Relaxed structures from a DFT study of ScB12 (Fm-3m)

They can include metastable forms and reference structures, such as a clean host or a free molecule. Learned potentials proposed many of the starting structures, and made any amorphous part.

A crystal (ScB12), relaxed in rev-vdW-DF2:
{"group": "Fm-3m", "cell": {"a": 7.396}, "sites": [["B", "48i", 0, 0.1694, 0.3306], ["Sc", "4a", 0, 0, 0]]}
